Relaxed structures: F-43m HoNiSb(110) on P-43n Ag3PO4(110)

2 cells of HoNiSb(110) on 1 of Ag3PO4(110), with [001] along [001]; the film is strained by −4.6% and −4.6% in the plane and +3.4% along its normal. The learned potential PET-MAD placed the film on the substrate, for up to three pairs of terminations. DFT then relaxed up to 6 Å on each side of the interface, with the rest of the substrate held and the rest of the film rigid, and the same atoms of each slab alone.

The interface (36 Ag, 20 Ho, 20 Ni, 48 O, 12 P and 20 Sb atoms), relaxed in r2SCAN+rVV10:
156
Lattice="5.9819 0 0 0 8.4597 0 0 0 60.48" pbc="T T F"
Ag 5.541 6.856 6.776
O 1.556 8.362 6.994
O 4.981 4.511 7.062
Ag 3.026 3.537 7.437
Ag 5.742 1.019 7.553
O 3.6 1.22 7.776
O 0.921 3.062 7.959
O 3.572 7.17 8.004
P 2.695 8.443 8.026
P 5.959 4.258 8.226
O 0.85 5.512 8.483
Ag 3.128 5.499 9.434
O 2.064 0.127 9.463
O 5.114 3.979 9.521
Ag 5.921 7.225 9.553
Ag 1.935 2.198 10.237
Ag 4.878 1.975 10.262
O 2.109 4.237 11.187
O 5.065 8.457 11.205
Ag 2.924 7.513 11.402
Ag 5.949 5.133 11.474
P 0 0 12.472
O 0.893 1.264 12.472
O 3.885 2.966 12.472
P 2.991 4.23 12.472
O 3.885 5.494 12.472
O 0.893 7.196 12.472
Ag 2.991 1.058 13.529
Ag 0 3.172 13.529
O 5.088 0 13.735
O 2.097 4.23 13.735
Ag 1.496 6.345 14.587
Ag 4.486 6.345 14.587
O 2.097 0 15.438
O 5.088 4.23 15.438
Ag 0 1.058 15.644
Ag 2.991 3.172 15.644
P 2.991 0 16.701
O 3.885 1.264 16.701
O 0.893 2.966 16.701
P 0 4.23 16.701
O 0.893 5.494 16.701
O 3.885 7.196 16.701
Ag 2.991 5.287 17.759
Ag 0 7.402 17.759
O 2.097 0 17.965
O 5.088 4.23 17.965
Ag 1.496 2.115 18.816
Ag 4.486 2.115 18.816
O 5.088 0 19.668
O 2.097 4.23 19.668
Ag 0 5.287 19.874
Ag 2.991 7.402 19.874
P 0 0 20.931
O 0.893 1.264 20.931
O 3.885 2.966 20.931
P 2.991 4.23 20.931
O 3.885 5.494 20.931
O 0.893 7.196 20.931
Ag 2.991 1.058 21.989
Ag 0 3.172 21.989
O 5.088 0 22.195
O 2.097 4.23 22.195
Ag 1.496 6.345 23.046
Ag 4.486 6.345 23.046
O 2.097 0 23.898
O 5.088 4.23 23.898
Ag 0 1.058 24.104
Ag 2.991 3.172 24.104
P 2.991 0 25.161
O 3.885 1.264 25.161
O 0.893 2.966 25.161
P 0 4.23 25.161
O 0.893 5.494 25.161
O 3.885 7.196 25.161
Ag 5.965 7.486 26.269
O 2.081 0.131 26.42
O 5.085 4.198 26.427
Ag 2.989 5.072 26.537
Ag 5.087 1.733 27.067
Ag 2.098 2.465 27.212
Ag 0.588 5.201 27.947
Ag 2.439 7.143 28.179
O 4.78 7.266 28.453
O 0.035 2.756 28.968
O 3.481 3.019 29.166
O 0.759 0.114 29.36
P 5.322 8.045 29.626
P 4.851 3.364 29.735
O 4.987 4.9 29.854
Ag 2.315 5.047 29.959
O 4.39 0.719 30.085
Ag 1.812 2.172 30.534
Ag 2.11 7.573 30.937
O 5.421 7.282 31.064
O 5.021 3.014 31.308
Ho 5.287 5.283 31.994
Ho 5.217 0.944 32.154
Ni 3.542 3.109 32.76
Sb 2.275 5.224 32.752
Sb 2.247 1.034 32.937
Ni 3.592 7.348 32.937
Sb 5.089 3.148 34.841
Ni 0.554 5.254 34.843
Ni 0.58 1.042 34.934
Sb 5.132 7.382 34.902
Ho 2.102 3.181 35.022
Ho 2.133 7.342 35.021
Ho 5.121 1.047 37.204
Ni 3.601 3.159 37.248
Ho 5.139 5.263 37.179
Sb 2.098 1.04 37.257
Sb 2.113 5.267 37.279
Ni 3.605 7.381 37.264
Ni 0.597 1.041 39.519
Ho 2.136 3.156 39.519
Sb 5.094 3.155 39.518
Ni 0.597 5.271 39.519
Ho 2.136 7.386 39.519
Sb 5.094 7.385 39.518
Sb 2.103 1.04 41.81
Ho 5.127 1.041 41.811
Ni 3.588 3.156 41.811
Sb 2.103 5.27 41.81
Ho 5.127 5.271 41.811
Ni 3.588 7.385 41.811
Ni 0.597 1.041 44.103
Ho 2.136 3.156 44.103
Sb 5.094 3.155 44.102
Ni 0.597 5.271 44.103
Ho 2.136 7.386 44.103
Sb 5.094 7.385 44.102
Sb 2.103 1.04 46.394
Ho 5.127 1.041 46.395
Ni 3.588 3.156 46.395
Sb 2.103 5.27 46.394
Ho 5.127 5.271 46.395
Ni 3.588 7.385 46.395
Ni 0.597 1.041 48.687
Ho 2.136 3.156 48.688
Sb 5.094 3.155 48.686
Ni 0.597 5.271 48.687
Ho 2.136 7.386 48.688
Sb 5.094 7.385 48.686
Sb 2.11 1.04 51.005
Ho 5.122 1.039 50.984
Ni 3.563 3.155 50.997
Sb 2.11 5.27 51.005
Ho 5.122 5.269 50.984
Ni 3.563 7.385 50.997
Ni 0.542 1.038 53.117
Ni 0.542 5.268 53.117
Ho 2.168 3.157 53.345
Ho 2.168 7.386 53.345
Sb 5.13 3.152 53.402
Sb 5.13 7.381 53.402

The strained slab of F-43m HoNiSb(110) alone (20 Ho, 20 Ni and 20 Sb atoms), relaxed in r2SCAN+rVV10:
60
Lattice="5.9819 0 0 0 8.4597 0 0 0 34.56" pbc="T T F"
Sb 2.167 1.264 6.846
Sb 2.167 5.494 6.846
Ho 5.185 1.264 6.991
Ho 5.185 5.494 6.991
Ni 3.623 3.379 7.196
Ni 3.623 7.609 7.196
Ni 0.622 1.264 9.283
Ho 2.208 3.379 9.264
Sb 5.18 3.379 9.266
Ni 0.622 5.494 9.283
Ho 2.208 7.609 9.264
Sb 5.18 7.609 9.266
Sb 2.162 1.264 11.559
Ho 5.184 1.264 11.557
Ni 3.658 3.379 11.569
Sb 2.162 5.494 11.559
Ho 5.184 5.494 11.557
Ni 3.658 7.609 11.569
Ni 0.663 1.265 13.846
Ho 2.202 3.38 13.846
Sb 5.16 3.379 13.845
Ni 0.663 5.495 13.846
Ho 2.202 7.61 13.846
Sb 5.16 7.609 13.845
Sb 2.169 1.264 16.137
Ho 5.193 1.265 16.138
Ni 3.654 3.38 16.138
Sb 2.169 5.494 16.137
Ho 5.193 5.495 16.138
Ni 3.654 7.609 16.138
Ni 0.663 1.265 18.43
Ho 2.202 3.38 18.43
Sb 5.16 3.379 18.429
Ni 0.663 5.495 18.43
Ho 2.202 7.61 18.43
Sb 5.16 7.609 18.429
Sb 2.169 1.264 20.721
Ho 5.193 1.265 20.722
Ni 3.654 3.38 20.722
Sb 2.169 5.494 20.721
Ho 5.193 5.495 20.722
Ni 3.654 7.609 20.722
Ni 0.663 1.265 23.014
Ho 2.202 3.38 23.015
Sb 5.16 3.379 23.013
Ni 0.663 5.495 23.014
Ho 2.202 7.61 23.015
Sb 5.16 7.609 23.013
Sb 2.176 1.264 25.332
Ho 5.188 1.263 25.311
Ni 3.629 3.379 25.324
Sb 2.176 5.494 25.332
Ho 5.188 5.493 25.311
Ni 3.629 7.609 25.324
Ni 0.608 1.262 27.444
Ni 0.608 5.492 27.444
Ho 2.235 3.381 27.672
Sb 5.197 3.376 27.729
Ho 2.235 7.611 27.672
Sb 5.197 7.605 27.729
